Relaxed point defects in Y6WO12 (R-3)

Each is one defect in a periodic cell, named by the atoms that it adds and removes. Nearby atoms may have rearranged, and its site needn't be the most stable one. Unless it was free, the lattice is the bulk crystal's, which may come from another functional.

One O vacancy (O71W6Y36), relaxed in r2SCAN:
113
Lattice="0 -11.2724 -3.108 -9.7622 -28.1811 -3.108 -9.7622 -11.2724 -12.4322" pbc="T T T"
O -18.285 -43.438 -16.212
Y -17.266 -45.416 -15.795
Y -16.094 -38.41 -15.772
Y -15.493 -34.465 -15.772
Y -16.946 -41.884 -15.347
O -15.911 -43.865 -14.95
O -17.543 -34.056 -14.981
O -15.436 -40.364 -14.931
O -12.616 -25.61 -14.925
O -18.466 -38.212 -14.506
O -14.128 -32.517 -14.52
O -16.251 -30.638 -14.519
O -13.581 -29.759 -14.505
O -11.365 -22.237 -14.487
O -15.747 -37.843 -13.494
O -13.063 -36.939 -13.481
O -15.213 -35.079 -13.512
O -10.854 -29.382 -13.523
O -10.296 -26.621 -13.495
O -11.802 -33.507 -13.075
O -13.863 -27.235 -13.065
O -13.409 -23.731 -13.055
O -8.995 -18.779 -13.093
Y -11.221 -18.679 -12.697
Y -10.599 -14.719 -12.667
Y -15.522 -40.09 -12.649
Y -12.369 -25.694 -12.644
W -14.67 -36.611 -12.455
W -9.784 -28.165 -12.462
Y -13.822 -33.104 -12.236
Y -13.213 -29.181 -12.23
Y -8.948 -24.672 -12.215
Y -12.053 -22.187 -12.231
Y -8.318 -20.723 -12.24
O -12.569 -31.239 -11.77
O -11.022 -24.148 -11.796
O -10.559 -20.625 -11.837
O -14.152 -38.132 -11.391
O -13.604 -35.354 -11.435
O -11.379 -27.857 -11.411
O -9.257 -12.814 -11.401
O -13.042 -42.536 -10.362
O -8.188 -17.211 -10.398
O -10.949 -35.108 -10.292
O -11.829 -39.178 -9.987
O -13.904 -32.851 -9.979
O -13.443 -29.326 -9.952
O -8.539 -20.896 -9.958
O -6.931 -13.797 -9.963
O -9.002 -24.405 -9.939
Y -10.608 -20.35 -9.616
Y -6.354 -15.874 -9.565
Y -12.473 -31.283 -9.495
Y -11.22 -24.296 -9.48
Y -7.528 -22.866 -9.492
Y -13.162 -34.815 -9.197
W -9.744 -33.869 -9.195
Y -8.893 -30.181 -9.132
Y -12.072 -27.781 -9.134
Y -8.331 -26.355 -9.123
Y -7.164 -19.346 -9.123
O -11.012 -29.78 -8.757
O -12.654 -36.9 -8.72
O -10.55 -26.282 -8.727
O -6.15 -21.319 -8.709
O -5.664 -17.814 -8.741
O -7.769 -11.517 -8.693
O -11.382 -33.278 -8.448
O -9.272 -18.468 -8.306
O -8.706 -15.683 -8.289
O -6.504 -8.112 -8.298
O -10.329 -37.912 -7.259
O -5.938 -15.279 -7.306
O -5.428 -12.516 -7.264
O -8.073 -22.918 -7.162
O -8.981 -30.01 -6.863
O -8.514 -26.574 -6.873
O -6.885 -19.404 -6.857
Y -11.201 -29.941 -6.463
Y -5.676 -17.529 -6.475
Y -7.461 -28.501 -6.437
Y -10.596 -26.014 -6.437
Y -6.351 -21.497 -6.442
W -4.903 -14.055 -6.222
Y -8.943 -35.974 -6.041
Y -8.318 -31.976 -6.042
Y -7.165 -24.981 -6.044
Y -4.071 -10.588 -6.015
O -10.535 -31.891 -5.627
O -6.112 -26.965 -5.604
O -5.654 -23.449 -5.589
O -7.676 -17.118 -5.609
O -9.257 -24.294 -5.275
O -8.785 -21.149 -5.347
O -4.359 -15.619 -5.199
O -6.493 -13.776 -5.189
O -3.842 -12.843 -5.162
O -8.17 -28.476 -4.159
O -6.01 -20.924 -4.158
O -3.304 -20.017 -4.191
O -5.39 -18.165 -4.187
O -1.079 -12.482 -4.179
O -2.028 -16.608 -3.775
O -3.593 -6.763 -3.812
O -6.916 -25.076 -3.748
O -4.114 -10.32 -3.74
Y -2.627 -8.77 -3.365
W -4.893 -19.699 -3.134
W -0.017 -11.259 -3.118
Y -4.041 -16.214 -2.911
Y -3.45 -12.269 -2.9
Y -2.28 -5.222 -2.928
O -1.253 -7.218 -2.532
